Relaxed structures from a DFT study of Sc on B's site at the intrinsic stacking fault on (111) in BN (F-43m)

They can include metastable forms and reference structures, such as a clean host or a free molecule. Learned potentials proposed many of the starting structures, and made any amorphous part.

A guest at one site (B131N132Sc), relaxed in r2SCAN:
264
Lattice="7.6573 -4.4209 0 0 8.8419 0 0 0 22.9619" pbc="T T T"
N 6.381 -2.21 1.532
N 0.002 0.001 1.528
N 2.553 0 1.532
N 5.103 0.001 1.528
N 1.277 2.21 1.532
N 3.829 2.21 1.532
N 6.382 2.211 1.532
N 0 4.421 1.532
N 2.553 4.418 1.528
N 5.106 4.421 1.532
N 1.277 6.63 1.532
N 3.829 6.63 1.532
B 1.277 -0.737 2.05
B 3.829 -0.737 2.049
B 6.377 -0.734 2.047
B 0.001 1.473 2.049
B 5.105 1.473 2.05
B 1.277 3.683 2.049
B 3.829 3.683 2.049
B 6.386 3.687 2.047
B 2.553 5.889 2.047
B 5.105 -2.948 2.051
B 2.553 1.473 2.052
B 0 5.894 2.051
N 5.105 -2.948 3.613
N 1.278 -0.738 3.609
N 3.827 -0.738 3.609
N 6.372 -0.732 3.601
N 0 1.475 3.609
N 2.553 1.473 3.616
N 5.105 1.475 3.609
N 1.275 3.683 3.609
N 3.831 3.683 3.609
N 6.391 3.689 3.601
N 0 5.894 3.613
N 2.553 5.883 3.601
B 6.385 -3.681 4.129
B 5.1 -1.472 4.129
B 7.642 -1.465 4.114
B 1.277 0.737 4.133
B 3.829 0.737 4.133
B 6.377 0.74 4.129
B 2.553 2.947 4.133
B 5.121 2.956 4.114
B 1.275 5.152 4.129
B 3.83 5.152 4.129
B 2.553 7.35 4.114
B 0.006 7.37 4.129
N 6.387 -3.676 5.695
N 5.095 -1.473 5.695
N 7.623 -1.454 5.652
N 1.274 0.735 5.7
N 3.832 0.735 5.7
N 6.376 0.745 5.695
N 2.553 2.95 5.7
N 5.139 2.967 5.652
N 1.272 5.148 5.695
N 3.834 5.148 5.695
N 2.553 7.328 5.652
N 0.011 7.369 5.695
B 6.364 -2.201 6.211
B 2.553 -0.065 6.185
B 0.005 0.002 6.22
B 5.1 0.002 6.22
B 7.64 0.01 6.211
B 1.22 2.243 6.185
B 3.885 2.243 6.185
B 6.399 2.22 6.211
B 2.553 4.415 6.22
B 5.122 4.431 6.211
B 1.276 6.611 6.211
B 3.829 6.611 6.211
N 2.553 -0.293 7.681
N 1.023 2.357 7.681
N 4.083 2.357 7.681
N 6.33 -2.196 7.79
N 0.013 0.007 7.786
N 5.092 0.007 7.786
N 7.619 0.037 7.79
N 6.433 2.225 7.79
N 2.553 4.406 7.786
N 5.143 4.458 7.79
N 1.263 6.579 7.79
N 3.842 6.579 7.79
B 5.105 -2.948 8.312
B 7.595 -2.915 8.295
B 3.832 -0.807 8.295
B 6.361 -0.725 8.315
Sc 2.553 1.473 8.331
B 5.167 1.506 8.295
B 1.217 3.722 8.295
B 3.888 3.722 8.295
B 6.402 3.696 8.315
B 0 5.894 8.312
B 2.553 5.87 8.315
B 1.273 8.035 8.295
N 5.105 -2.948 9.888
N 1.284 -0.739 9.889
N 3.821 -0.739 9.889
N 6.375 -0.733 9.886
N 0.002 1.481 9.889
N 5.103 1.481 9.889
N 1.271 3.678 9.889
N 3.835 3.678 9.889
N 6.388 3.688 9.886
N 0 5.894 9.888
N 2.553 5.886 9.886
N 2.553 1.473 10.209
B 6.381 -3.682 10.416
B 5.103 -1.475 10.416
B 7.653 -1.472 10.419
B 6.381 0.739 10.416
B 5.109 2.949 10.419
B 1.274 5.156 10.416
B 3.831 5.156 10.416
B 0.003 7.367 10.416
B 2.553 7.363 10.419
B 1.266 0.731 10.493
B 3.839 0.731 10.493
B 2.553 2.959 10.493
N 2.553 -1.472 12
N 5.107 -1.476 11.995
N 1.25 0.721 12.05
N 3.855 0.721 12.05
N 6.385 0.736 11.995
N 0.002 2.946 12
N 5.104 2.946 12
N 7.655 2.944 11.995
N 2.553 2.977 12.05
N 1.275 5.161 11.995
N 3.83 5.161 11.995
N 6.378 5.157 11.995
B 5.105 -2.948 12.522
B 7.647 -2.95 12.543
B 3.836 -0.745 12.543
B 6.383 -0.738 12.524
B 5.116 1.471 12.543
B 1.273 3.694 12.543
B 3.832 3.694 12.543
B 6.38 3.683 12.524
B 0 5.894 12.522
B 2.553 5.896 12.524
B 1.269 8.097 12.543
B 2.553 1.473 12.557
N 5.105 -2.948 14.099
N 7.652 -2.945 14.11
N 3.829 -0.743 14.11
N 6.38 -0.736 14.1
N 2.553 1.473 14.116
N 5.11 1.476 14.11
N 1.272 3.687 14.11
N 3.834 3.687 14.11
N 6.383 3.685 14.1
N 0 5.894 14.099
N 2.553 5.893 14.1
N 1.276 8.099 14.11
B 6.379 -3.684 14.625
B 5.106 -1.476 14.625
B 7.654 -1.472 14.629
B 1.274 0.735 14.631
B 3.832 0.735 14.631
B 6.383 0.737 14.625
B 5.109 2.949 14.629
B 2.553 2.95 14.631
B 1.275 5.159 14.625
B 3.83 5.159 14.625
B 0 7.366 14.625
B 2.553 7.364 14.629
N 5.106 -1.475 16.184
N 7.656 -1.473 16.186
N 1.275 0.736 16.186
N 3.83 0.736 16.186
N 6.383 0.736 16.184
N 2.553 2.948 16.186
N 5.106 2.948 16.186
N 7.656 2.946 16.184
N 1.276 5.159 16.184
N 3.829 5.159 16.184
N 6.38 5.157 16.184
N 2.553 7.367 16.186
B 3.829 -2.211 16.704
B 6.381 -2.211 16.704
B 2.553 -0.001 16.704
B 5.107 -0.001 16.703
B 1.276 2.211 16.704
B 3.83 2.211 16.704
B 6.382 2.21 16.704
B 0 4.421 16.704
B 2.553 4.422 16.703
B 5.105 4.421 16.704
B 7.656 4.42 16.703
B 1.276 6.631 16.704
N 3.829 -2.211 18.262
N 6.381 -2.211 18.262
N 0 -0.001 18.262
N 2.553 0 18.262
N 5.106 -0.001 18.262
N 1.276 2.21 18.262
N 3.829 2.21 18.262
N 6.381 2.21 18.262
N 0.001 4.421 18.262
N 2.553 4.421 18.262
N 5.105 4.421 18.262
N 1.276 6.631 18.262
B 5.105 -2.948 18.781
B 1.276 -0.737 18.78
B 3.829 -0.737 18.78
B 6.382 -0.737 18.78
B 0 1.473 18.78
B 2.553 1.473 18.78
B 5.105 1.473 18.78
B 1.277 3.684 18.78
B 3.829 3.684 18.78
B 6.381 3.684 18.78
B 0 5.894 18.781
B 2.553 5.895 18.78
N 5.105 -2.948 20.339
N 1.277 -0.737 20.339
N 3.829 -0.737 20.339
N 6.382 -0.737 20.339
N 0 1.473 20.339
N 2.553 1.473 20.338
N 5.105 1.473 20.339
N 1.277 3.684 20.339
N 3.829 3.684 20.339
N 6.381 3.684 20.339
N 0 5.894 20.339
N 2.553 5.895 20.339
B 6.381 -3.684 20.857
B 2.553 -1.474 20.858
B 5.105 -1.474 20.857
B 1.277 0.737 20.857
B 3.829 0.737 20.857
B 6.381 0.737 20.857
B 0 2.947 20.858
B 2.553 2.947 20.857
B 5.105 2.947 20.858
B 1.276 5.158 20.857
B 3.829 5.158 20.857
B 0 7.368 20.857
N 6.381 -3.684 22.416
N 2.553 -1.474 22.417
N 5.105 -1.474 22.416
N 1.277 0.737 22.415
N 3.828 0.737 22.415
N 6.381 0.737 22.416
N 0 2.947 22.417
N 2.553 2.947 22.415
N 5.105 2.947 22.417
N 1.276 5.157 22.416
N 3.829 5.157 22.416
N 0 7.368 22.416
B 3.829 -2.211 22.935
B 6.381 -2.211 22.935
B 0.001 0 22.933
B 2.553 0 22.935
B 5.104 0 22.933
B 1.277 2.21 22.935
B 3.829 2.21 22.935
B 6.382 2.21 22.935
B 0 4.421 22.935
B 2.553 4.42 22.933
B 5.105 4.421 22.935
B 1.276 6.631 22.935

A guest at one site (B131N132Sc), relaxed in r2SCAN:
264
Lattice="7.6573 -4.4209 0 0 8.8419 0 0 0 22.9619" pbc="T T T"
N 2.553 -0.289 1.428
N 1.026 2.354 1.428
N 4.079 2.354 1.428
N 6.331 -2.197 1.537
N 0.013 0.007 1.533
N 5.093 0.007 1.533
N 7.62 0.036 1.537
N 6.432 2.224 1.537
N 2.553 4.406 1.533
N 5.143 4.457 1.537
N 1.264 6.58 1.537
N 3.842 6.58 1.537
B 7.596 -2.916 2.042
B 3.832 -0.806 2.042
B 5.166 1.505 2.042
B 1.219 3.721 2.042
B 3.887 3.721 2.042
B 1.273 8.036 2.042
B 5.105 -2.948 2.06
B 6.361 -0.725 2.062
Sc 2.553 1.473 2.095
B 6.402 3.695 2.062
B 0 5.894 2.06
B 2.553 5.871 2.062
N 5.105 -2.948 3.637
N 1.284 -0.738 3.636
N 3.821 -0.739 3.636
N 6.375 -0.734 3.633
N 0.003 1.48 3.636
N 5.102 1.48 3.636
N 1.272 3.678 3.636
N 3.834 3.678 3.636
N 6.388 3.687 3.633
N 0 5.894 3.637
N 2.553 5.887 3.633
N 2.553 1.473 3.973
B 6.382 -3.684 4.159
B 5.104 -1.474 4.159
B 7.654 -1.472 4.159
B 1.265 0.73 4.241
B 3.84 0.73 4.241
B 6.381 0.737 4.159
B 5.109 2.949 4.159
B 2.553 2.96 4.241
B 1.276 5.157 4.159
B 3.83 5.157 4.159
B 0.001 7.368 4.159
B 2.553 7.364 4.159
N 5.108 -1.475 5.728
N 6.384 0.735 5.728
N 0 2.947 5.728
N 5.106 2.947 5.728
N 7.655 2.946 5.728
N 1.277 5.16 5.728
N 3.829 5.16 5.728
N 6.379 5.156 5.728
N 2.553 7.367 5.728
N 1.248 0.72 5.783
N 3.858 0.72 5.783
N 2.553 2.98 5.783
B 3.831 -2.21 6.248
B 6.381 -2.213 6.248
B 6.382 2.208 6.248
B 0.002 4.422 6.248
B 5.103 4.422 6.248
B 1.275 6.632 6.248
B 2.553 -0.009 6.274
B 5.118 -0.008 6.272
B 1.269 2.214 6.274
B 3.836 2.214 6.274
B 2.553 4.436 6.272
B 7.644 4.413 6.272
N 3.83 -2.21 7.812
N 6.382 -2.212 7.812
N 2.553 -0.004 7.825
N 5.115 -0.006 7.826
N 1.273 2.212 7.825
N 3.832 2.212 7.825
N 6.381 2.209 7.812
N 0.002 4.421 7.812
N 2.553 4.431 7.826
N 5.103 4.421 7.812
N 7.648 4.415 7.826
N 1.276 6.632 7.812
B 5.105 -2.948 8.331
B 7.654 -2.95 8.339
B 3.832 -0.74 8.339
B 6.386 -0.74 8.337
B 2.553 1.473 8.34
B 5.109 1.471 8.339
B 1.276 3.688 8.339
B 3.829 3.688 8.339
B 6.377 3.681 8.337
B 0 5.894 8.331
B 2.553 5.899 8.337
B 1.273 8.102 8.339
N 5.105 -2.948 9.892
N 7.656 -2.948 9.896
N 3.83 -0.738 9.896
N 6.384 -0.739 9.896
N 2.553 1.473 9.896
N 5.107 1.473 9.896
N 1.276 3.685 9.896
N 3.829 3.685 9.896
N 6.378 3.682 9.896
N 0 5.894 9.892
N 2.553 5.898 9.896
N 1.275 8.104 9.896
B 2.553 -1.474 10.419
B 5.106 -1.475 10.418
B 1.276 0.736 10.418
B 3.83 0.736 10.418
B 6.383 0.736 10.418
B 0.001 2.947 10.419
B 2.553 2.948 10.418
B 5.105 2.947 10.419
B 7.656 2.946 10.418
B 1.276 5.159 10.418
B 3.829 5.159 10.418
B 6.38 5.157 10.418
N 6.381 -3.685 11.988
N 2.553 -1.474 11.989
N 5.106 -1.474 11.988
N 1.276 0.736 11.989
N 3.829 0.736 11.989
N 6.382 0.736 11.988
N 0.001 2.947 11.989
N 2.553 2.947 11.989
N 5.105 2.947 11.989
N 1.276 5.158 11.988
N 3.829 5.158 11.988
N 0 7.367 11.988
B 5.105 -2.948 12.515
B 1.276 -0.737 12.515
B 3.829 -0.737 12.515
B 6.382 -0.737 12.515
B 0 1.473 12.515
B 2.553 1.473 12.514
B 5.105 1.473 12.515
B 1.277 3.684 12.515
B 3.829 3.684 12.515
B 6.381 3.683 12.515
B 0 5.894 12.515
B 2.553 5.895 12.515
N 5.105 -2.948 14.084
N 1.276 -0.737 14.085
N 3.829 -0.737 14.085
N 6.381 -0.737 14.085
N 0 1.473 14.085
N 2.553 1.473 14.084
N 5.105 1.473 14.085
N 1.277 3.684 14.085
N 3.829 3.684 14.085
N 6.381 3.684 14.085
N 0 5.894 14.084
N 2.553 5.894 14.085
B 6.381 -3.685 14.606
B 2.553 -1.474 14.606
B 5.105 -1.474 14.606
B 1.277 0.736 14.606
B 3.829 0.736 14.606
B 6.381 0.736 14.606
B 0 2.947 14.606
B 2.553 2.947 14.606
B 5.105 2.947 14.606
B 1.276 5.157 14.606
B 3.829 5.157 14.606
B 0 7.368 14.606
N 6.381 -3.684 16.163
N 2.553 -1.474 16.164
N 5.105 -1.474 16.163
N 1.277 0.737 16.163
N 3.828 0.737 16.163
N 6.381 0.737 16.163
N 0 2.947 16.164
N 2.553 2.946 16.163
N 5.105 2.947 16.164
N 1.276 5.157 16.163
N 3.829 5.157 16.163
N 0 7.368 16.163
B 3.829 -2.211 16.682
B 6.381 -2.211 16.682
B 0.001 0 16.681
B 2.553 0 16.682
B 5.104 0 16.681
B 1.277 2.21 16.682
B 3.829 2.21 16.682
B 6.382 2.21 16.682
B 0 4.421 16.682
B 2.553 4.419 16.681
B 5.105 4.421 16.682
B 1.276 6.631 16.682
N 6.381 -2.21 18.241
N 0.002 0.001 18.238
N 2.553 0 18.241
N 5.103 0.001 18.238
N 1.277 2.21 18.241
N 3.829 2.21 18.241
N 6.382 2.21 18.241
N 0 4.421 18.241
N 2.553 4.418 18.238
N 5.106 4.421 18.241
N 1.276 6.63 18.241
N 3.829 6.63 18.241
B 5.105 -2.948 18.761
B 1.277 -0.737 18.759
B 3.829 -0.737 18.759
B 6.377 -0.735 18.756
B 0.001 1.473 18.759
B 2.553 1.473 18.762
B 5.105 1.473 18.759
B 1.277 3.683 18.759
B 3.829 3.683 18.759
B 6.386 3.686 18.756
B 0 5.894 18.761
B 2.553 5.889 18.756
N 5.105 -2.948 20.322
N 1.278 -0.739 20.318
N 3.827 -0.739 20.318
N 6.372 -0.732 20.311
N 0 1.475 20.318
N 2.553 1.473 20.325
N 5.106 1.475 20.318
N 1.274 3.683 20.318
N 3.831 3.683 20.318
N 6.391 3.689 20.311
N 0 5.894 20.322
N 2.553 5.883 20.311
B 6.385 -3.681 20.838
B 5.1 -1.472 20.838
B 7.642 -1.465 20.823
B 1.276 0.736 20.842
B 3.829 0.736 20.842
B 6.377 0.74 20.838
B 2.553 2.947 20.842
B 5.121 2.956 20.823
B 1.275 5.152 20.838
B 3.83 5.152 20.838
B 2.553 7.35 20.823
B 0.006 7.369 20.838
N 6.387 -3.676 22.403
N 5.095 -1.473 22.403
N 7.624 -1.455 22.362
N 1.274 0.735 22.408
N 3.832 0.735 22.408
N 6.376 0.745 22.403
N 2.553 2.95 22.408
N 5.139 2.966 22.362
N 1.272 5.148 22.403
N 3.833 5.148 22.403
N 2.553 7.329 22.362
N 0.01 7.368 22.403
B 6.364 -2.201 22.92
B 2.553 -0.064 22.894
B 0.005 0.002 22.928
B 5.1 0.002 22.928
B 7.64 0.01 22.92
B 1.222 2.242 22.894
B 3.884 2.242 22.894
B 6.398 2.22 22.92
B 2.553 4.415 22.928
B 5.122 4.43 22.92
B 1.276 6.611 22.92
B 3.829 6.611 22.92

A guest at one site (B131N132Sc), relaxed in r2SCAN:
264
Lattice="7.6573 -4.4209 0 0 8.8419 0 0 0 22.9619" pbc="T T T"
Sc 0.001 0 0.011
N 3.823 -2.207 1.549
N 3.835 2.214 1.549
N 0.001 4.414 1.549
N 6.377 -2.216 1.552
N 2.55 0.007 1.552
N 5.105 0 1.553
N 1.282 2.205 1.552
N 6.389 2.209 1.552
N 2.553 4.421 1.553
N 5.108 4.428 1.552
N 1.269 6.63 1.552
N 0.001 0 1.889
B 5.102 -2.945 2.075
B 3.829 -0.736 2.075
B 6.381 -0.738 2.075
B 2.556 1.476 2.075
B 5.106 1.474 2.075
B 1.277 3.683 2.075
B 3.83 3.685 2.075
B 0.001 5.891 2.075
B 2.552 5.894 2.075
B 1.288 -0.743 2.157
B 0.001 1.486 2.157
B 6.371 3.678 2.157
N 5.105 -2.947 3.644
N 3.832 -0.738 3.644
N 6.382 -0.734 3.644
N 2.554 1.474 3.644
N 5.103 1.472 3.644
N 1.276 3.687 3.644
N 3.827 3.683 3.644
N 0.001 5.894 3.644
N 2.556 5.893 3.644
N 1.306 -0.753 3.699
N 0.001 1.507 3.699
N 6.353 3.667 3.699
B 6.375 -3.68 4.189
B 2.566 -1.481 4.188
B 5.107 -1.472 4.164
B 1.284 0.741 4.189
B 3.829 0.735 4.164
B 6.38 0.738 4.164
B 2.551 2.949 4.164
B 5.092 2.94 4.188
B 0.001 2.963 4.188
B 1.279 5.159 4.164
B 3.829 5.156 4.164
B 0.001 7.36 4.189
N 6.378 -3.682 5.741
N 2.562 -1.479 5.742
N 5.107 -1.473 5.728
N 1.28 0.739 5.741
N 3.828 0.735 5.728
N 6.381 0.738 5.728
N 2.551 2.947 5.728
N 5.096 2.942 5.742
N 0.001 2.958 5.742
N 1.278 5.159 5.728
N 3.83 5.156 5.728
N 0.001 7.365 5.741
B 5.105 0 6.247
B 2.553 4.421 6.247
B 3.833 -2.213 6.254
B 6.381 -2.206 6.255
B 0.001 0 6.256
B 2.557 -0.002 6.255
B 1.277 2.215 6.255
B 3.825 2.208 6.254
B 6.378 2.208 6.255
B 0.001 4.426 6.254
B 5.102 4.419 6.255
B 1.28 6.629 6.255
N 3.832 -2.212 7.812
N 6.381 -2.209 7.812
N 0.001 0 7.812
N 2.554 -0.001 7.812
N 5.105 0 7.809
N 1.277 2.212 7.812
N 3.826 2.209 7.812
N 6.38 2.21 7.812
N 0.001 4.424 7.812
N 2.553 4.421 7.809
N 5.104 4.42 7.812
N 1.278 6.631 7.812
B 5.106 -2.947 8.331
B 1.278 -0.737 8.33
B 3.83 -0.737 8.329
B 6.382 -0.735 8.329
B 0.001 1.475 8.33
B 2.552 1.473 8.331
B 5.104 1.473 8.329
B 1.277 3.686 8.329
B 3.828 3.683 8.329
B 6.381 3.684 8.33
B 0.001 5.895 8.331
B 2.554 5.894 8.329
N 5.106 -2.947 9.889
N 1.277 -0.737 9.888
N 3.83 -0.737 9.888
N 6.382 -0.736 9.888
N 0.001 1.474 9.888
N 2.552 1.473 9.889
N 5.105 1.473 9.888
N 1.277 3.685 9.888
N 3.829 3.684 9.888
N 6.381 3.684 9.888
N 0.001 5.895 9.889
N 2.553 5.894 9.888
B 6.382 -3.684 10.411
B 2.553 -1.474 10.411
B 5.106 -1.474 10.411
B 1.277 0.737 10.411
B 3.829 0.737 10.411
B 6.381 0.737 10.411
B 0.001 2.948 10.411
B 2.553 2.947 10.411
B 5.105 2.947 10.411
B 1.277 5.158 10.411
B 3.829 5.158 10.411
B 0.001 7.368 10.411
N 6.382 -3.684 11.981
N 2.553 -1.474 11.981
N 5.105 -1.474 11.982
N 1.277 0.737 11.981
N 3.829 0.737 11.982
N 6.382 0.737 11.982
N 0.001 2.947 11.981
N 2.553 2.947 11.982
N 5.105 2.947 11.981
N 1.277 5.158 11.982
N 3.829 5.158 11.982
N 0.001 7.368 11.981
B 5.105 -2.947 12.508
B 1.277 -0.737 12.507
B 3.829 -0.737 12.508
B 6.382 -0.737 12.508
B 0.001 1.474 12.507
B 2.553 1.474 12.508
B 5.105 1.474 12.508
B 1.277 3.684 12.508
B 3.829 3.684 12.508
B 6.382 3.684 12.507
B 0.001 5.895 12.508
B 2.553 5.895 12.508
N 5.105 -2.947 14.078
N 1.276 -0.737 14.077
N 3.829 -0.737 14.077
N 6.382 -0.737 14.077
N 0.001 1.473 14.077
N 2.553 1.474 14.078
N 5.106 1.474 14.077
N 1.277 3.684 14.077
N 3.829 3.684 14.077
N 6.382 3.684 14.077
N 0.001 5.895 14.078
N 2.553 5.895 14.077
B 6.382 -3.684 14.599
B 2.552 -1.473 14.598
B 5.105 -1.473 14.599
B 1.276 0.737 14.599
B 3.829 0.737 14.599
B 6.381 0.737 14.599
B 0.001 2.946 14.598
B 2.553 2.948 14.599
B 5.106 2.948 14.598
B 1.277 5.158 14.599
B 3.829 5.158 14.599
B 0.001 7.369 14.599
N 6.382 -3.684 16.157
N 2.551 -1.472 16.153
N 5.105 -1.473 16.157
N 1.276 0.737 16.157
N 3.83 0.737 16.157
N 6.382 0.736 16.157
N 0.001 2.945 16.153
N 2.554 2.948 16.157
N 5.107 2.949 16.153
N 1.277 5.157 16.157
N 3.828 5.158 16.157
N 0.001 7.369 16.157
B 3.825 -2.208 16.672
B 6.382 -2.211 16.675
B 0.001 0 16.678
B 2.553 0 16.675
B 5.105 0 16.677
B 1.277 2.21 16.675
B 3.834 2.213 16.672
B 6.382 2.211 16.675
B 0.001 4.416 16.672
B 2.553 4.421 16.677
B 5.106 4.421 16.675
B 1.276 6.632 16.675
N 3.82 -2.205 18.227
N 6.38 -2.211 18.233
N 0.001 0 18.24
N 2.553 0.002 18.233
N 5.105 0 18.238
N 1.279 2.21 18.233
N 3.839 2.216 18.227
N 6.383 2.209 18.233
N 0.001 4.41 18.227
N 2.553 4.421 18.238
N 5.105 4.423 18.233
N 1.275 6.63 18.233
B 5.09 -2.938 18.739
B 2.569 1.483 18.739
B 0.001 5.877 18.739
B 1.277 -0.737 18.757
B 3.825 -0.733 18.754
B 6.38 -0.742 18.754
B 0.001 1.474 18.757
B 5.111 1.475 18.754
B 1.278 3.679 18.754
B 3.833 3.688 18.754
B 6.382 3.684 18.757
B 2.548 5.896 18.754
N 5.072 -2.928 20.278
N 1.279 -0.738 20.324
N 3.824 -0.728 20.319
N 6.377 -0.746 20.319
N 0.001 1.477 20.324
N 2.587 1.493 20.278
N 5.116 1.474 20.319
N 1.281 3.675 20.319
N 3.835 3.693 20.319
N 6.379 3.683 20.324
N 0.001 5.856 20.278
N 2.543 5.895 20.319
B 6.327 -3.652 20.81
B 2.548 -1.471 20.844
B 5.088 -1.464 20.836
B 3.846 0.747 20.836
B 6.381 0.717 20.836
B 1.331 0.768 20.81
B 0.001 2.942 20.844
B 2.57 2.957 20.836
B 5.11 2.95 20.844
B 1.277 5.138 20.836
B 3.812 5.168 20.836
B 0.001 7.305 20.81
N 6.132 -3.54 22.306
N 1.527 0.881 22.306
N 0.001 7.08 22.306
N 2.541 -1.466 22.411
N 5.068 -1.437 22.415
N 6.369 0.686 22.415
N 3.88 0.751 22.415
N 0.001 2.933 22.411
N 2.591 2.984 22.415
N 5.118 2.955 22.411
N 1.29 5.107 22.415
N 3.779 5.172 22.415
B 3.809 -2.199 22.94
B 6.324 -2.173 22.919
B 2.614 0.032 22.919
B 5.105 0 22.938
B 6.378 2.142 22.919
B 1.335 2.248 22.919
B 3.85 2.222 22.94
B 0.001 4.398 22.94
B 2.553 4.421 22.938
B 5.044 4.452 22.919
B 1.28 6.563 22.919
